Relaxed surfaces of ErCl2 (F-43m)

Miller indices refer to the conventional cell with roughly a = 10.7 Å. A slab's termination, or an adsorbate's site, needn't be the most stable one. Unless it was free, the lattice is the bulk crystal's, which may come from another functional.

A (111) slab (32 Cl and 16 Er atoms), relaxed in r2SCAN+D4 with the first 18 atoms held:
48
Lattice="7.4635 0 0 0 12.9364 0 0 0 25.9382" pbc="T T F"
Cl 1.826 1.059 11.977
Cl 5.637 1.059 11.977
Cl 3.732 4.373 11.985
Cl 1.905 7.527 11.977
Cl 5.558 7.527 11.977
Cl 0 10.842 11.985
Cl 0 4.324 12.202
Cl 3.732 10.792 12.202
Er 0 0.015 13.736
Er 3.732 6.483 13.736
Cl 0 2.363 14.978
Cl 1.699 5.305 14.976
Cl 5.764 5.305 14.976
Cl 3.732 8.831 14.978
Cl 2.032 11.773 14.976
Cl 5.431 11.773 14.976
Cl 3.732 2.175 15.097
Cl 0 8.643 15.097
Er 0 4.286 7.801
Er 3.732 10.754 7.801
Cl 3.732 0.234 8.91
Cl 2.089 3.12 8.937
Cl 5.375 3.12 8.937
Cl 0 6.702 8.91
Cl 1.643 9.588 8.937
Cl 5.82 9.588 8.937
Cl 0 0.01 8.971
Cl 3.732 6.478 8.971
Er 0 2.352 10.385
Er 1.704 5.304 10.386
Er 5.76 5.304 10.386
Er 3.732 8.82 10.385
Er 2.028 11.773 10.386
Er 5.435 11.773 10.386
Er 1.738 1.017 16.58
Er 5.725 1.017 16.58
Er 3.732 4.476 16.584
Er 1.994 7.485 16.58
Er 5.47 7.485 16.58
Er 0 10.944 16.584
Cl 3.732 0.007 17.946
Cl 1.861 3.25 17.948
Cl 5.602 3.25 17.948
Cl 0 6.475 17.946
Cl 1.87 9.718 17.948
Cl 5.593 9.718 17.948
Cl 0 0.017 18.39
Cl 3.732 6.485 18.39

A (111) slab (32 Cl and 16 Er atoms, net moment 1.2 μB), relaxed in r2SCAN+D4 with the first 18 atoms held:
48
Lattice="7.4635 0 0 0 12.9364 0 0 0 27.4722" pbc="T T F"
Cl 3.732 0.067 11.985
Cl 1.905 3.221 11.977
Cl 5.558 3.221 11.977
Cl 0 6.536 11.985
Cl 1.826 9.69 11.977
Cl 5.637 9.69 11.977
Cl 0 0.018 12.202
Cl 3.732 6.486 12.202
Er 3.732 2.177 13.736
Er 0 8.645 13.736
Cl 1.699 0.999 14.976
Cl 5.764 0.999 14.976
Cl 3.732 4.525 14.978
Cl 2.032 7.467 14.976
Cl 5.431 7.467 14.976
Cl 0 10.993 14.978
Cl 0 4.337 15.097
Cl 3.732 10.805 15.097
Er 3.732 6.776 7.838
Cl 1.775 5.245 8.829
Cl 5.688 5.245 8.829
Cl 0 2.267 8.855
Cl 1.914 11.862 8.903
Cl 5.549 11.862 8.903
Cl 3.732 2.201 8.978
Cl 0 8.637 8.952
Cl 3.732 9.067 9.044
Er 1.697 1.034 10.373
Er 5.766 1.034 10.373
Er 3.732 4.514 10.422
Er 2.024 7.472 10.375
Er 5.439 7.472 10.375
Er 0 10.944 10.393
Er 2.015 3.177 16.507
Er 5.449 3.177 16.507
Er 0 6.657 16.499
Er 3.732 0.18 16.579
Er 1.734 9.63 16.575
Er 5.73 9.63 16.575
Cl 0 1.987 17.983
Cl 2.009 5.511 17.985
Cl 5.454 5.511 17.985
Cl 3.732 8.648 17.972
Cl 1.874 11.86 17.957
Cl 5.59 11.86 17.957
Cl 3.732 2.214 18.361
Cl 0 8.601 18.378
Er 0 4.318 19.064

A (100) slab (16 Cl and 8 Er atoms), relaxed in r2SCAN+D4:
24
Lattice="7.4635 0 0 0 7.4635 0 0 0 23.4446" pbc="T T F"
Cl 0 1.812 7.527
Cl 0 5.652 7.527
Cl 3.732 2.002 7.631
Cl 3.732 5.462 7.631
Er 1.775 3.732 8.068
Er 5.689 3.732 8.068
Er 0 2.021 10.305
Er 0 5.442 10.305
Cl 1.824 0 10.401
Cl 5.64 0 10.401
Cl 2.018 3.732 10.636
Cl 5.445 3.732 10.636
Cl 3.732 2.018 12.809
Cl 3.732 5.445 12.809
Cl 0 1.824 13.043
Cl 0 5.64 13.043
Er 2.021 0 13.139
Er 5.442 0 13.139
Er 3.732 1.775 15.376
Er 3.732 5.689 15.376
Cl 2.002 3.732 15.814
Cl 5.462 3.732 15.814
Cl 1.812 0 15.918
Cl 5.652 0 15.918

A (311) slab (64 Cl and 32 Er atoms), relaxed in r2SCAN+D4 with the first 38 atoms held:
96
Lattice="12.9364 0 0 -4.3243 14.2953 0 0 0 28.7985" pbc="T T F"
Er 8.424 2.537 12.263
Er 6.262 9.685 12.263
Cl 10.78 1.341 12.996
Cl 9.733 4.832 13
Cl 8.618 8.488 12.996
Cl 7.571 11.979 13
Cl 4.123 1.239 13.058
Cl 3.265 4.873 13.068
Cl 1.961 8.386 13.058
Cl 1.103 12.021 13.068
Er 6.471 0.179 13.707
Er 5.498 3.416 13.709
Er 4.309 7.327 13.707
Er 3.336 10.564 13.709
Er -0.97 3.598 14.006
Er -3.133 10.745 14.006
Cl 1.181 2.124 14.509
Cl 0 6.019 14.508
Cl -0.981 9.272 14.509
Cl -2.162 13.166 14.508
Cl 6.419 5.833 14.621
Cl 4.257 12.981 14.621
Cl 7.65 2.298 14.793
Cl 5.487 9.445 14.793
Er 1.956 4.485 15.446
Er -0.206 11.633 15.446
Cl 10.592 3.187 16.241
Cl 4.312 3.289 16.179
Cl 3.265 6.78 16.183
Cl 8.429 10.335 16.241
Cl 2.15 10.437 16.179
Cl 1.103 13.928 16.183
Cl 9.733 6.821 16.25
Cl 7.571 13.969 16.25
Er 0.003 2.128 16.889
Er -0.97 5.365 16.892
Er -2.159 9.275 16.889
Er -3.133 12.512 16.892
Er 9.859 6.871 7.894
Er 7.697 14.018 7.894
Cl 0.343 2.086 8.091
Cl -0.721 5.591 8.099
Cl -1.819 9.233 8.091
Cl -2.883 12.738 8.099
Er 2.162 0.648 9.354
Er 0 7.795 9.354
Cl 3.475 2.878 9.644
Cl 2.33 6.659 9.631
Cl 1.313 10.026 9.644
Cl 0.168 13.806 9.631
Cl 9.715 2.928 9.85
Cl 7.553 10.076 9.85
Cl 8.331 6.41 9.95
Cl 6.168 13.557 9.95
Er 11.943 1.466 10.498
Er 10.764 5.38 10.501
Er 9.781 8.613 10.498
Er 8.602 12.528 10.501
Er 5.462 1.633 10.891
Er 3.3 8.78 10.891
Cl 7.636 0.184 11.299
Cl 6.458 4.05 11.298
Cl 5.474 7.332 11.299
Cl 4.296 11.198 11.298
Cl -0.051 3.881 11.42
Cl -2.213 11.028 11.42
Cl 1.169 0.36 11.693
Cl -0.993 7.507 11.693
Er 5.467 5.513 17.197
Er 3.305 12.661 17.197
Cl 2.063 0.618 17.609
Cl 8.674 0.82 17.558
Cl 7.742 4.169 17.596
Cl -0.1 7.765 17.609
Cl 6.512 7.968 17.558
Cl 5.58 11.317 17.596
Cl 1.191 4.246 18.01
Cl -0.971 11.394 18.01
Er 8.548 6.498 18.645
Er 6.385 13.645 18.645
Cl 11.781 1.642 19.249
Cl 9.619 8.79 19.249
Cl 10.719 5.198 19.256
Cl 8.557 12.346 19.256
Cl 5.439 1.679 19.454
Cl 3.277 8.826 19.454
Cl 4.097 5.299 19.669
Cl 1.935 12.447 19.669
Er 7.671 0.362 19.899
Er 6.45 4.084 19.874
Er 5.509 7.51 19.899
Er 4.288 11.231 19.874
Cl 8.388 2.613 21.005
Cl 6.226 9.761 21.005
Cl 7.48 6.221 21.207
Cl 5.318 13.369 21.207

A (110) slab (32 Cl and 16 Er atoms), relaxed in r2SCAN+D4:
48
Lattice="7.4635 0 0 0 10.5662 0 0 0 30.5402" pbc="T T F"
Cl 0 9.819 7.493
Cl 3.732 9.047 7.799
Er 0 7.221 7.886
Er 1.742 9.199 9.519
Er 5.722 9.199 9.519
Cl 1.917 6.411 9.61
Cl 5.547 6.411 9.61
Cl 1.883 1.249 9.763
Cl 5.581 1.249 9.763
Cl 3.732 4.033 11.343
Er 0 6.672 11.358
Cl 3.732 9.187 11.417
Er 3.732 1.389 11.635
Cl 0 3.976 11.595
Cl 0 9.298 11.665
Cl 1.715 1.15 13.386
Cl 5.748 1.15 13.386
Er 2.056 3.794 13.421
Er 5.407 3.794 13.421
Cl 1.813 6.541 13.381
Cl 5.65 6.541 13.381
Er 3.732 1.428 15.091
Cl 0 9.337 15.087
Cl 0 3.965 15.227
Cl 3.732 9.248 15.313
Er 0 6.711 15.449
Cl 3.732 4.054 15.453
Er 1.676 9.077 17.119
Er 5.788 9.077 17.119
Cl 1.918 1.258 17.159
Cl 5.545 1.258 17.159
Cl 2.017 6.434 17.154
Cl 5.447 6.434 17.154
Cl 3.732 4.015 18.876
Er 0 6.673 18.905
Cl 3.732 9.259 18.945
Cl 0 3.904 19.124
Er 3.732 1.389 19.182
Cl 0 9.316 19.197
Cl 1.849 6.533 20.778
Cl 5.615 6.533 20.778
Cl 1.815 1.128 20.93
Cl 5.649 1.128 20.93
Er 1.99 3.916 21.021
Er 5.473 3.916 21.021
Er 3.732 1.938 22.654
Cl 0 3.764 22.741
Cl 3.732 4.536 23.048

A (211) slab (48 Cl and 24 Er atoms, net moment 0.2 μB), relaxed in r2SCAN+D4 with the first 39 atoms held:
72
Lattice="7.4635 0 0 0 18.2883 0 0 0 30.3624" pbc="T T F"
Cl 0 15.997 11.799
Cl 0 6.798 11.942
Er 0 2.224 11.952
Cl 2.032 0.7 12.728
Cl 5.431 0.7 12.728
Er 2.04 14.412 12.722
Er 5.424 14.412 12.722
Cl 1.905 9.893 12.797
Cl 5.558 9.893 12.797
Cl 0 4.024 13.906
Cl 0 13.015 13.91
Er 0 17.75 13.907
Cl 3.732 3.807 13.956
Er 3.732 8.322 14.108
Cl 3.732 12.896 14.098
Er 1.692 2.222 14.878
Er 5.771 2.222 14.878
Cl 1.699 6.798 14.884
Cl 5.764 6.798 14.884
Cl 1.826 15.992 14.953
Cl 5.637 15.992 14.953
Cl 3.732 0.825 16.066
Er 3.732 5.56 16.064
Cl 0 9.905 16.112
Cl 3.732 10.122 16.062
Cl 0 0.706 16.254
Er 0 14.421 16.264
Er 2.04 8.321 17.034
Er 5.424 8.321 17.034
Cl 2.032 12.897 17.04
Cl 5.431 12.897 17.04
Cl 1.905 3.802 17.11
Cl 5.558 3.802 17.11
Cl 0 6.924 18.222
Er 0 11.658 18.22
Cl 0 16.22 18.218
Cl 3.732 16.003 18.268
Er 3.732 2.231 18.42
Cl 3.732 6.804 18.41
Er 0 8.302 7.881
Cl 1.902 6.468 8.385
Cl 5.562 6.468 8.385
Cl 3.732 9.905 9.605
Cl 0 10.211 9.651
Er 0 5.359 9.832
Er 3.732 14.57 10.037
Cl 1.754 3.527 10.451
Cl 5.709 3.527 10.451
Er 1.701 8.31 10.513
Er 5.763 8.31 10.513
Cl 1.757 12.845 10.536
Cl 5.706 12.845 10.536
Cl 3.732 6.908 11.72
Er 3.732 11.596 11.763
Cl 3.732 16.331 11.941
Cl 1.73 0.604 19.111
Cl 5.734 0.604 19.111
Cl 1.865 10.007 19.073
Cl 5.599 10.007 19.073
Er 1.738 14.432 19.278
Er 5.726 14.432 19.278
Cl 3.732 13.031 20.238
Cl 0 3.775 20.423
Er 3.732 17.656 20.422
Cl 3.732 4.041 20.573
Cl 0 12.882 20.634
Er 1.954 2.177 21.173
Er 5.51 2.177 21.173
Cl 1.853 16.075 21.335
Cl 5.61 16.075 21.335
Cl 0 1.037 22.538
Cl 3.732 0.879 22.744

A (210) slab (48 Cl and 24 Er atoms), relaxed in r2SCAN+D4:
72
Lattice="10.555 0 0 5.2775 11.8109 0 0 0 30.9423" pbc="T T F"
Cl 6.388 5.588 7.565
Er 8.991 5.342 8.224
Cl 8.981 7.988 8.717
Cl 3.923 7.858 8.825
Cl 6.766 1.75 9.026
Er 6.464 7.563 9.311
Cl 11.694 10.01 9.934
Er 6.734 4.177 10.043
Cl 6.41 10.038 10.05
Cl 4.104 4.191 10.244
Cl 9.418 3.897 10.366
Er 14.324 9.972 10.425
Er 9.198 6.466 11.118
Er 6.68 0.434 11.343
Cl 9.36 0.676 11.262
Cl 11.894 6.513 11.337
Cl 4.062 0.636 11.451
Cl 6.538 6.443 11.637
Cl 1.279 2.857 12.311
Er 12 9.011 12.44
Cl 6.645 2.926 12.472
Cl 9.257 8.815 12.488
Er 3.904 2.997 12.622
Cl 4.086 8.667 12.655
Cl 9.308 5.382 13.639
Er 14.409 11.141 13.555
Er 12.032 5.127 13.721
Cl 4.119 5.462 13.683
Cl 6.579 11.219 13.747
Cl 11.784 11.281 13.857
Er 1.484 1.936 14.804
Cl 6.494 7.642 14.758
Cl 11.858 7.641 14.814
Cl 4.129 1.639 14.936
Cl 9.302 1.736 14.864
Er 9.127 7.748 15.025
Er 3.849 4.083 15.917
Cl 9.407 10.192 16.006
Cl 6.581 4.19 16.128
Er 6.761 9.895 16.138
Cl 14.579 10.095 16.079
Cl 11.772 4.189 16.185
Cl 6.507 0.55 17.086
Cl 1.302 0.612 17.195
Er 6.754 6.703 17.221
Cl 4.031 6.449 17.304
Cl 9.397 6.369 17.26
Er 9.131 0.69 17.387
Cl 9.364 3.164 18.288
Er 9.181 8.834 18.321
Er 6.722 2.82 18.502
Cl 3.98 3.016 18.455
Cl 11.922 8.905 18.47
Cl 6.556 8.974 18.632
Cl 11.815 5.388 19.305
Cl 9.34 11.195 19.492
Cl 6.617 5.317 19.606
Er 11.957 11.397 19.599
Cl 14.638 11.155 19.68
Er 3.92 5.365 19.825
Er 9.047 1.859 20.517
Cl 4.141 7.934 20.577
Cl 9.382 7.64 20.698
Cl 1.133 1.793 20.892
Er 12.011 7.654 20.9
Cl 6.416 1.821 21.008
Er 11.742 4.268 21.631
Cl 12.043 10.081 21.917
Cl 9.2 3.973 22.118
Cl 3.704 3.843 22.226
Er 3.713 6.489 22.719
Cl 11.666 6.243 23.377

A (210) slab (96 Cl and 48 Er atoms), relaxed in r2SCAN+D4:
144
Lattice="10.555 0 0 0 23.6218 0 0 0 30.9423" pbc="T T F"
Cl 8.303 8.118 6.995
Cl 3.026 19.929 6.995
Cl 6.537 5.276 7.628
Cl 1.259 17.087 7.628
Er 9.185 5.898 8
Er 3.907 17.709 8
Cl 4.09 7.815 8.949
Cl 9.367 19.626 8.949
Cl 6.728 1.767 9.027
Cl 1.45 13.578 9.027
Er 6.75 7.748 9.082
Er 1.473 19.559 9.082
Cl 1.228 9.951 9.938
Cl 6.479 10.185 9.948
Cl 6.505 21.762 9.938
Cl 1.201 21.996 9.948
Cl 9.339 4.075 9.968
Er 6.655 4.198 10.012
Cl 4.061 15.886 9.968
Er 1.377 16.008 10.012
Cl 4.057 4.147 10.221
Cl 9.334 15.958 10.221
Er 3.871 10 10.404
Er 9.149 21.811 10.404
Er 9.197 6.611 11.061
Er 3.919 18.422 11.061
Cl 9.357 0.73 11.23
Cl 4.079 12.541 11.23
Er 6.684 0.417 11.328
Er 1.407 12.228 11.328
Cl 4.066 0.624 11.436
Cl 6.535 6.437 11.446
Cl 1.362 6.548 11.385
Cl 9.344 12.435 11.436
Cl 1.257 18.248 11.446
Cl 6.639 18.359 11.385
Cl 1.225 2.909 12.297
Cl 6.503 14.72 12.297
Cl 6.629 2.943 12.425
Cl 1.351 14.754 12.425
Cl 9.319 8.888 12.531
Er 1.496 9.034 12.486
Cl 4.041 20.699 12.531
Er 6.773 20.845 12.486
Er 3.868 2.985 12.599
Cl 4.143 8.689 12.619
Er 9.145 14.795 12.599
Cl 9.42 20.5 12.619
Er 3.874 11.172 13.534
Er 9.152 22.983 13.534
Cl 9.313 5.407 13.615
Cl 4.122 5.459 13.64
Cl 4.036 17.218 13.615
Cl 9.4 17.27 13.64
Er 1.471 5.16 13.731
Cl 6.596 11.246 13.728
Er 6.749 16.971 13.731
Cl 1.319 23.057 13.728
Cl 1.252 11.324 13.844
Cl 6.53 23.135 13.844
Cl 6.527 7.631 14.698
Cl 1.249 19.442 14.698
Er 1.471 1.956 14.797
Er 6.749 13.767 14.797
Cl 4.121 1.64 14.908
Cl 9.301 1.759 14.858
Cl 1.335 7.664 14.85
Cl 9.398 13.451 14.908
Cl 4.024 13.569 14.858
Cl 6.613 19.475 14.85
Er 9.157 7.759 15.009
Er 3.879 19.57 15.009
Er 3.879 4.086 15.891
Er 9.157 15.897 15.891
Cl 6.613 4.182 16.05
Cl 4.024 10.087 16.042
Cl 9.398 10.205 15.992
Cl 1.335 15.993 16.05
Cl 9.301 21.898 16.042
Cl 4.121 22.016 15.992
Er 6.749 9.89 16.103
Er 1.471 21.701 16.103
Cl 1.249 4.215 16.202
Cl 6.527 16.026 16.202
Cl 6.53 0.522 17.056
Cl 1.252 12.333 17.056
Cl 1.319 0.6 17.172
Er 6.749 6.686 17.17
Cl 6.596 12.411 17.172
Er 1.471 18.497 17.17
Cl 4.036 6.438 17.285
Cl 9.4 6.387 17.26
Cl 4.122 18.198 17.26
Cl 9.313 18.249 17.285
Er 9.152 0.674 17.366
Er 3.874 12.485 17.366
Cl 9.42 3.157 18.281
Er 9.145 8.861 18.301
Cl 4.143 14.968 18.281
Er 3.868 20.672 18.301
Er 6.773 2.811 18.414
Cl 4.041 2.958 18.369
Er 1.496 14.622 18.414
Cl 9.319 14.769 18.369
Cl 1.351 8.903 18.475
Cl 6.629 20.714 18.475
Cl 6.503 8.937 18.603
Cl 1.225 20.748 18.603
Cl 6.639 5.297 19.515
Cl 1.257 5.409 19.455
Cl 9.344 11.221 19.464
Cl 1.362 17.108 19.515
Cl 6.535 17.22 19.455
Cl 4.066 23.032 19.464
Er 1.407 11.429 19.572
Er 6.684 23.24 19.572
Cl 4.079 11.116 19.671
Cl 9.357 22.926 19.671
Er 3.919 5.235 19.839
Er 9.197 17.045 19.839
Er 9.149 1.846 20.496
Er 3.871 13.657 20.496
Cl 9.334 7.699 20.68
Cl 4.057 19.51 20.68
Er 1.377 7.648 20.889
Cl 4.061 7.771 20.932
Er 6.655 19.459 20.889
Cl 9.339 19.582 20.932
Cl 1.201 1.661 20.952
Cl 6.505 1.895 20.962
Cl 6.479 13.472 20.952
Cl 1.228 13.706 20.962
Er 1.473 4.098 21.818
Er 6.75 15.909 21.818
Cl 1.45 10.079 21.873
Cl 6.728 21.89 21.873
Cl 9.367 4.031 21.951
Cl 4.09 15.842 21.951
Er 3.907 5.948 22.901
Er 9.185 17.759 22.901
Cl 1.259 6.569 23.272
Cl 6.537 18.38 23.272
Cl 3.026 3.727 23.905
Cl 8.303 15.538 23.905
